Relaxed surfaces of CaMn6GaGe5 (P-6m2)

Miller indices refer to the conventional cell with roughly a = 5.2 Å, c = 8.2 Å. A slab's termination, or an adsorbate's site, needn't be the most stable one. Unless it was free, the lattice is the bulk crystal's, which may come from another functional.

A (10-10) slab (4 Ca, 4 Ga, 20 Ge and 24 Mn atoms, net moment 3.5 μB), relaxed in r2SCAN with the first 26 atoms held:
52
Lattice="5.3695 0 0 0 8.2119 0 0 0 32.129" pbc="T T F"
Ge 0 0 12.149
Ga 0 4.106 12.262
Mn 1.352 2.033 12.979
Mn 4.017 2.033 12.979
Mn 1.352 6.179 12.979
Mn 4.017 6.179 12.979
Ge 2.685 4.106 13.648
Ge 2.685 0 13.759
Ca 0 0 15.282
Mn 2.685 2.097 15.276
Ge 0 2.855 15.342
Ge 0 5.357 15.342
Mn 2.685 6.115 15.276
Ge 2.685 0 16.787
Ga 2.685 4.106 16.901
Mn 1.333 2.033 17.617
Mn 4.037 2.033 17.617
Mn 1.333 6.179 17.617
Mn 4.037 6.179 17.617
Ge 0 4.106 18.286
Ge 0 0 18.397
Ca 2.685 0 19.921
Mn 0 2.097 19.915
Mn 0 6.115 19.915
Ge 2.685 2.855 19.98
Ge 2.685 5.357 19.98
Ge 2.685 0 7.62
Ga 2.685 4.106 7.83
Mn 1.394 2.017 8.34
Mn 3.976 2.017 8.34
Mn 1.394 6.195 8.34
Mn 3.976 6.195 8.34
Ge 0 0 8.888
Ge 0 4.106 8.854
Mn 0 2.076 10.592
Mn 0 6.136 10.592
Ca 2.685 0 10.685
Ge 2.685 2.853 10.725
Ge 2.685 5.359 10.725
Ge 0 0 21.452
Ga 0 4.106 21.601
Mn 1.348 1.986 22.266
Mn 4.021 1.986 22.266
Mn 1.348 6.226 22.266
Mn 4.021 6.226 22.266
Ge 2.685 4.106 22.766
Ge 2.685 0 23.232
Ge 0 2.861 24.441
Ge 0 5.351 24.441
Mn 2.685 2.327 24.608
Mn 2.685 5.885 24.608
Ca 0 0 24.733

A (10-10) slab (4 Ca, 4 Ga, 20 Ge and 24 Mn atoms, net moment 1.7 μB), relaxed in r2SCAN with the first 26 atoms held:
52
Lattice="5.3695 0 0 0 8.2119 0 0 0 32.0571" pbc="T T F"
Mn 2.685 2.097 12.149
Mn 2.685 6.115 12.149
Ca 0 0 12.155
Ge 0 2.855 12.214
Ge 0 5.357 12.214
Ge 2.685 0 13.66
Ga 2.685 4.106 13.773
Mn 1.333 2.033 14.49
Mn 4.037 2.033 14.49
Mn 1.333 6.179 14.49
Mn 4.037 6.179 14.49
Ge 0 4.106 15.159
Ge 0 0 15.27
Ca 2.685 0 16.794
Mn 0 2.097 16.787
Mn 0 6.115 16.787
Ge 2.685 2.855 16.853
Ge 2.685 5.357 16.853
Ge 0 0 18.299
Ga 0 4.106 18.412
Mn 1.352 2.033 19.128
Mn 4.017 2.033 19.128
Mn 1.352 6.179 19.128
Mn 4.017 6.179 19.128
Ge 2.685 4.106 19.797
Ge 2.685 0 19.908
Ca 2.685 0 7.297
Mn 0 2.222 7.442
Mn 0 5.99 7.442
Ge 2.685 2.846 7.654
Ge 2.685 5.366 7.654
Ge 0 0 8.777
Ga 0 4.106 9.361
Mn 1.345 2.001 9.851
Mn 4.025 2.001 9.851
Mn 1.345 6.211 9.851
Mn 4.025 6.211 9.851
Ge 2.685 4.106 10.478
Ge 2.685 0 10.598
Ca 0 0 21.425
Mn 2.685 2.111 21.442
Mn 2.685 6.101 21.442
Ge 0 2.866 21.473
Ge 0 5.346 21.473
Ge 2.685 0 23.116
Ga 2.685 4.106 23.194
Mn 1.285 2.02 23.767
Mn 4.084 2.02 23.767
Mn 1.285 6.192 23.767
Mn 4.084 6.192 23.767
Ge 0 4.106 24.349
Ge 0 0 24.547

A (0001) slab (4 Ca, 4 Ga, 20 Ge and 24 Mn atoms), relaxed in r2SCAN with the first 24 atoms held:
52
Lattice="5.3695 0 0 0 9.2774 0 0 0 29.411" pbc="T T F"
Mn 2.685 0.016 11.592
Mn 0 4.655 11.592
Mn 1.352 2.314 11.656
Mn 4.017 2.314 11.656
Mn 1.333 6.953 11.656
Mn 4.037 6.953 11.656
Ca 0 0.01 13.689
Ge 2.685 1.534 13.689
Ge 0 3.144 13.689
Ca 2.685 4.649 13.689
Ge 0 6.173 13.689
Ge 2.685 7.783 13.689
Mn 1.352 2.314 15.722
Mn 4.017 2.314 15.722
Mn 1.333 6.953 15.722
Mn 4.037 6.953 15.722
Mn 2.685 0.016 15.786
Mn 0 4.655 15.786
Ge 2.685 4.59 16.544
Ge 0 9.228 16.544
Ge 2.685 1.645 17.795
Ga 0 3.03 17.795
Ge 0 6.284 17.795
Ga 2.685 7.669 17.795
Mn 1.32 2.31 7.516
Mn 4.05 2.31 7.516
Mn 1.365 6.949 7.516
Mn 4.004 6.949 7.516
Mn 2.685 0.016 7.612
Mn 0 4.654 7.612
Ge 2.685 4.607 7.981
Ge 0 9.246 7.981
Ge 2.685 1.659 9.63
Ga 0 3.046 9.638
Ge 0 6.298 9.63
Ga 2.685 7.684 9.638
Ge 2.685 4.586 10.693
Ge 0 9.225 10.693
Ge 2.685 4.591 19.104
Ge 0 9.23 19.104
Mn 2.685 0.053 19.775
Mn 0 4.692 19.775
Mn 1.357 2.324 19.876
Mn 4.012 2.324 19.876
Mn 1.328 6.963 19.876
Mn 4.042 6.963 19.876
Ge 0 3.259 21.822
Ge 2.685 7.898 21.822
Ge 2.685 1.514 21.952
Ge 0 6.153 21.952
Ca 0 0.027 22.162
Ca 2.685 4.666 22.162

A (10-11) slab (6 Ca, 6 Ga, 30 Ge and 36 Mn atoms, net moment 1.6 μB), relaxed in r2SCAN with the first 28 atoms held:
78
Lattice="9.8116 0 0 2.9385 10.3086 0 0 0 27.1535" pbc="T T F"
Ca 8.342 3.186 11.555
Ca 9.812 8.34 11.555
Ga 3.437 4.642 12.26
Ga 4.906 9.797 12.26
Mn 5.118 2.701 12.541
Mn 6.588 7.855 12.541
Mn 4.442 0.132 12.575
Mn 9.304 0.134 12.57
Mn 5.912 5.286 12.575
Mn 10.773 5.288 12.57
Ge 6.873 0.835 12.912
Ge 8.342 5.989 12.912
Ge 0.92 2.558 12.986
Ge 2.389 7.712 12.986
Ge 3.015 1.961 14.219
Ge 6.873 3.561 14.233
Ge 4.484 7.115 14.219
Ge 8.342 8.715 14.233
Mn 8.628 1.701 14.607
Mn 4.432 4.299 14.612
Mn 9.315 4.316 14.577
Mn 10.097 6.855 14.607
Mn 5.901 9.454 14.612
Mn 10.784 9.47 14.577
Ge 1.967 4.91 14.886
Ge 3.437 10.064 14.886
Ca 5.404 1.227 15.599
Ca 6.873 6.381 15.599
Ca 9.702 0.084 7.401
Ga 4.9 1.405 8.26
Ga 6.276 6.447 8.304
Mn 2.521 2.176 8.378
Mn 3.954 7.327 8.392
Mn 8.091 4.6 8.545
Mn 7.406 2.127 8.593
Mn 8.847 7.324 8.579
Ge 11.343 7.952 8.618
Mn 9.582 9.802 8.553
Ge 9.903 2.831 8.651
Ge 3.69 4.601 9.001
Ge 5.216 9.747 8.98
Ge 5.948 3.909 10.043
Ge 9.888 5.512 10.11
Ge 7.425 9.096 10.063
Ge 8.39 0.364 10.186
Mn 0.954 1.153 10.532
Mn 1.745 3.66 10.536
Mn 2.425 6.298 10.504
Mn 3.207 8.806 10.541
Mn 5.93 1.113 10.616
Mn 7.428 6.262 10.599
Ge 3.439 1.712 10.835
Ge 4.925 6.868 10.816
Ga 10.282 2.67 16.321
Ga 11.783 7.815 16.286
Mn 2.173 0.759 16.593
Mn 2.942 3.32 16.611
Mn 7.78 3.357 16.565
Mn 3.659 5.907 16.594
Mn 4.436 8.477 16.621
Mn 9.284 8.537 16.567
Ge 6.824 9.203 16.983
Ge 7.813 0.625 17.117
Ge 5.3 4.024 17.064
Ge 9.274 5.781 17.157
Ge 1.711 5.09 18.141
Ge 3.096 10.239 18.181
Ge 3.884 1.691 18.44
Ge 5.299 6.747 18.469
Mn 6.384 2.325 18.637
Mn 7.11 4.924 18.607
Mn 7.794 7.497 18.59
Mn 8.622 10.049 18.605
Mn 1.447 2.396 18.749
Mn 2.902 7.513 18.732
Ge 8.849 3.004 18.851
Ge 10.254 7.886 18.868
Ca 5.45 9.558 19.714

A (11-20) slab (4 Ca, 4 Ga, 20 Ge and 24 Mn atoms), relaxed in r2SCAN:
52
Lattice="8.2119 0 0 0 9.2774 0 0 0 25.7395" pbc="T T F"
Mn 2.256 2.071 7.481
Mn 5.956 2.071 7.481
Ge 0 3.029 8.227
Ge 4.106 3.365 8.516
Ca 0 9.253 8.604
Mn 1.905 4.636 8.818
Mn 6.307 4.636 8.818
Ge 0 6.274 8.785
Ge 2.862 0.057 9.034
Ge 5.35 0.057 9.034
Ga 4.106 5.988 9.001
Mn 2.079 7.034 10.063
Mn 6.133 7.034 10.063
Mn 2.061 2.401 10.18
Mn 6.151 2.401 10.18
Ge 0 7.714 11.421
Ge 0 1.523 11.484
Ca 0 4.648 11.489
Ge 2.846 4.705 11.55
Ge 5.366 4.705 11.55
Ge 4.106 7.65 11.549
Mn 2.049 9.267 11.548
Mn 6.163 9.267 11.548
Ga 4.106 1.516 11.601
Mn 2.013 2.33 12.88
Mn 6.199 2.33 12.88
Mn 2.013 6.968 12.86
Mn 6.199 6.968 12.86
Ga 4.106 6.155 14.138
Ca 0 0.01 14.25
Ge 2.846 0.066 14.189
Ge 5.366 0.066 14.189
Ge 4.106 3.011 14.19
Mn 2.05 4.629 14.192
Mn 6.162 4.629 14.192
Ge 0 3.075 14.318
Ge 0 6.162 14.256
Mn 2.061 7.04 15.56
Mn 6.151 7.04 15.56
Mn 2.079 2.396 15.676
Mn 6.133 2.396 15.676
Ga 4.106 1.35 16.739
Ge 2.862 4.696 16.707
Ge 5.35 4.696 16.707
Mn 1.905 9.276 16.922
Mn 6.307 9.276 16.922
Ge 0 1.636 16.954
Ca 0 4.615 17.134
Ge 4.106 8.005 17.225
Ge 0 7.669 17.512
Mn 2.256 6.71 18.258
Mn 5.956 6.71 18.258
